Relaxed structures: P4/nmm ZrS(001) on P63mc GaN(10-10)

6 cells of ZrS(001) on 5 of GaN(10-10), with [110] along [0001]; the film is strained by +4.4% and +2.0% in the plane and −3.9% along its normal. The learned potential PET-MAD placed the film on the substrate, for up to three pairs of terminations. DFT then relaxed up to 6 Å on each side of the interface, with the rest of the substrate held and the rest of the film rigid, and the same atoms of each slab alone.

The interface (70 Ga, 70 N, 36 S and 36 Zr atoms), relaxed in r2SCAN+rVV10:
212
Lattice="0 5.1828 0 -15.9118 0 0 0 0 48" pbc="T T F"
N -12.729 3.224 7.083
N -9.547 3.224 7.083
N -6.364 3.224 7.083
N -3.182 3.224 7.083
N 0 3.224 7.083
Ga -12.731 5.015 7.347
Ga -9.548 5.015 7.347
Ga -6.366 5.015 7.347
Ga -3.183 5.015 7.347
Ga -0.001 5.015 7.347
Ga -14.319 2.605 7.888
Ga -11.137 2.605 7.888
Ga -7.954 2.605 7.888
Ga -4.772 2.605 7.888
Ga -1.59 2.605 7.888
N -14.321 0.658 7.962
N -11.139 0.658 7.962
N -7.957 0.658 7.962
N -4.774 0.658 7.962
N -1.592 0.658 7.962
N -14.32 3.223 9.808
N -11.137 3.223 9.808
N -7.955 3.223 9.808
N -4.773 3.223 9.808
N -1.59 3.223 9.808
Ga -14.322 5.163 9.862
Ga -11.139 5.163 9.862
Ga -7.957 5.163 9.862
Ga -4.774 5.163 9.862
Ga -1.592 5.163 9.862
N -12.731 0.646 10.726
N -9.549 0.646 10.726
N -6.367 0.646 10.726
N -3.184 0.646 10.726
N -0.002 0.646 10.726
Ga -12.728 2.606 10.716
Ga -9.546 2.606 10.716
Ga -6.364 2.606 10.716
Ga -3.181 2.606 10.716
Ga 0.001 2.606 10.716
Ga -12.729 0 12.564
Ga -9.547 0 12.564
Ga -6.365 0 12.564
Ga -3.182 0 12.564
Ga 0 0 12.564
N -12.729 3.23 12.564
N -9.547 3.23 12.564
N -6.365 3.23 12.564
N -3.182 3.23 12.564
N 0 3.23 12.564
N -14.321 0.639 13.483
N -11.138 0.639 13.483
N -7.956 0.639 13.483
N -4.774 0.639 13.483
N -1.591 0.639 13.483
Ga -14.321 2.591 13.483
Ga -11.138 2.591 13.483
Ga -7.956 2.591 13.483
Ga -4.774 2.591 13.483
Ga -1.591 2.591 13.483
Ga -14.321 0 15.32
Ga -11.138 0 15.32
Ga -7.956 0 15.32
Ga -4.774 0 15.32
Ga -1.591 0 15.32
N -14.321 3.23 15.32
N -11.138 3.23 15.32
N -7.956 3.23 15.32
N -4.774 3.23 15.32
N -1.591 3.23 15.32
N -12.729 0.639 16.239
N -9.547 0.639 16.239
N -6.365 0.639 16.239
N -3.182 0.639 16.239
N 0 0.639 16.239
Ga -12.729 2.591 16.239
Ga -9.547 2.591 16.239
Ga -6.365 2.591 16.239
Ga -3.182 2.591 16.239
Ga 0 2.591 16.239
Ga -12.729 0 18.076
Ga -9.547 0 18.076
Ga -6.365 0 18.076
Ga -3.182 0 18.076
Ga 0 0 18.076
N -12.729 3.23 18.076
N -9.547 3.23 18.076
N -6.365 3.23 18.076
N -3.182 3.23 18.076
N 0 3.23 18.076
N -14.321 0.639 18.995
N -11.138 0.639 18.995
N -7.956 0.639 18.995
N -4.774 0.639 18.995
N -1.591 0.639 18.995
Ga -14.321 2.591 18.995
Ga -11.138 2.591 18.995
Ga -7.956 2.591 18.995
Ga -4.774 2.591 18.995
Ga -1.591 2.591 18.995
Ga -14.276 0.002 20.823
N -14.299 3.236 20.829
N -11.143 3.228 20.849
N -7.972 3.226 20.835
N -4.768 3.227 20.827
N -1.599 3.233 20.817
Ga -7.993 5.177 20.824
Ga -4.749 5.175 20.815
Ga -1.628 5.178 20.806
Ga -11.132 0.006 20.877
N -6.367 0.635 21.623
N -0.002 0.655 21.614
Ga -15.904 2.588 21.695
Ga -6.367 2.565 21.737
Ga -3.187 2.587 21.738
N -12.722 0.637 21.832
N -9.551 0.635 21.837
N -3.18 0.638 21.785
Ga -12.736 2.595 21.783
Ga -9.544 2.591 21.774
Ga -6.366 5.113 23.386
Ga -0.052 5.158 23.364
N -6.355 3.205 23.546
N -0.004 3.243 23.509
N -12.749 3.242 23.639
N -9.566 3.247 23.636
N -3.145 3.266 23.581
Ga -12.764 0.018 23.724
Ga -9.479 0.027 23.744
Ga -3.186 0.042 23.685
N -14.48 0.624 24.434
N -4.88 0.617 24.416
Ga -11.158 2.545 24.427
Ga -1.563 2.564 24.373
N -7.781 0.638 24.456
N -1.513 0.66 24.484
Ga -7.963 2.643 24.618
Ga -4.712 2.703 24.574
N -11.133 0.644 24.724
Ga -14.369 2.719 24.682
Zr -6.191 0.967 26.029
Zr -15.769 0.512 26.055
S -1.045 3.228 26.843
S -11.462 3.155 26.887
Zr -11.058 0.56 26.997
S -8.515 0.515 27.318
S -3.73 0.547 27.252
S -13.654 0.471 27.404
S -6.265 3.351 27.439
Zr -14.29 3.061 27.485
Zr -8.849 3.094 27.518
Zr -3.79 3.097 27.472
Zr -11.212 3.114 29.575
Zr -0.63 3.092 29.554
Zr -14.425 0.642 29.782
Zr -9.033 0.6 29.793
Zr -3.735 0.732 29.78
S -11.61 0.531 29.897
Zr -5.846 3.017 29.885
S -1.048 0.518 29.983
S -3.269 3.263 30.038
S -6.301 0.475 30.059
S -13.977 3.2 30.091
S -8.669 3.179 30.106
S -14.124 0.541 32.399
S -8.82 0.541 32.399
S -3.516 0.541 32.399
S -11.472 3.132 32.399
S -6.168 3.132 32.399
S -0.864 3.132 32.399
Zr -11.472 0.542 32.836
Zr -6.168 0.542 32.836
Zr -0.864 0.542 32.836
Zr -14.124 3.134 32.836
Zr -8.82 3.134 32.836
Zr -3.516 3.134 32.836
Zr -14.129 0.541 35.018
Zr -8.825 0.541 35.018
Zr -3.521 0.541 35.018
Zr -11.477 3.132 35.018
Zr -6.173 3.132 35.018
Zr -0.869 3.132 35.018
S -11.478 0.538 35.453
S -6.174 0.538 35.453
S -0.87 0.538 35.453
S -14.13 3.129 35.453
S -8.826 3.129 35.453
S -3.522 3.129 35.453
S -14.116 0.526 37.745
S -8.812 0.526 37.745
S -3.508 0.526 37.745
S -11.464 3.117 37.745
S -6.16 3.117 37.745
S -0.856 3.117 37.745
Zr -11.464 0.525 38.327
Zr -6.16 0.525 38.327
Zr -0.856 0.525 38.327
Zr -14.116 3.116 38.327
Zr -8.812 3.116 38.327
Zr -3.508 3.116 38.327
Zr -14.141 0.521 40.314
Zr -8.838 0.521 40.314
Zr -3.534 0.521 40.314
Zr -11.49 3.112 40.314
Zr -6.186 3.112 40.314
Zr -0.882 3.112 40.314
S -11.49 0.518 40.973
S -6.186 0.518 40.973
S -0.882 0.518 40.973
S -14.142 3.109 40.973
S -8.838 3.109 40.973
S -3.534 3.109 40.973

The strained slab of P4/nmm ZrS(001) alone (36 S and 36 Zr atoms), relaxed in r2SCAN+rVV10:
72
Lattice="0 5.1828 0 -15.9118 0 0 0 0 28" pbc="T T F"
S -14.213 0.52 6.977
S -8.909 0.52 6.977
S -3.604 0.52 6.977
S -11.561 3.112 6.976
S -6.257 3.112 6.976
S -0.953 3.111 6.977
Zr -11.636 0.521 7.638
Zr -6.332 0.522 7.638
Zr -1.028 0.521 7.638
Zr -14.287 3.112 7.638
Zr -8.984 3.113 7.637
Zr -3.679 3.113 7.637
Zr -13.911 0.508 9.652
Zr -8.607 0.508 9.652
Zr -3.303 0.508 9.652
Zr -11.262 3.1 9.652
Zr -5.958 3.099 9.652
Zr -0.654 3.099 9.652
S -11.291 0.508 10.164
S -5.987 0.507 10.164
S -0.683 0.508 10.164
S -13.945 3.1 10.163
S -8.641 3.099 10.163
S -3.337 3.099 10.163
S -14.094 0.513 12.475
S -8.79 0.513 12.475
S -3.486 0.513 12.475
S -11.442 3.104 12.475
S -6.138 3.104 12.475
S -0.834 3.104 12.475
Zr -11.441 0.514 12.912
Zr -6.137 0.514 12.912
Zr -0.833 0.514 12.912
Zr -14.093 3.105 12.912
Zr -8.789 3.105 12.912
Zr -3.486 3.105 12.912
Zr -14.098 0.512 15.094
Zr -8.794 0.512 15.094
Zr -3.49 0.512 15.094
Zr -11.446 3.104 15.094
Zr -6.142 3.104 15.094
Zr -0.838 3.104 15.094
S -11.447 0.509 15.53
S -6.144 0.509 15.53
S -0.84 0.509 15.53
S -14.1 3.101 15.53
S -8.796 3.101 15.53
S -3.492 3.101 15.53
S -14.086 0.498 17.821
S -8.782 0.498 17.821
S -3.478 0.498 17.821
S -11.434 3.089 17.821
S -6.13 3.089 17.821
S -0.826 3.089 17.821
Zr -11.433 0.497 18.403
Zr -6.129 0.497 18.403
Zr -0.826 0.497 18.403
Zr -14.085 3.088 18.403
Zr -8.781 3.088 18.403
Zr -3.477 3.088 18.403
Zr -14.111 0.492 20.39
Zr -8.807 0.492 20.39
Zr -3.503 0.492 20.39
Zr -11.459 3.084 20.39
Zr -6.155 3.084 20.39
Zr -0.851 3.084 20.39
S -11.459 0.489 21.05
S -6.155 0.489 21.05
S -0.851 0.489 21.05
S -14.111 3.081 21.05
S -8.807 3.081 21.05
S -3.503 3.081 21.05
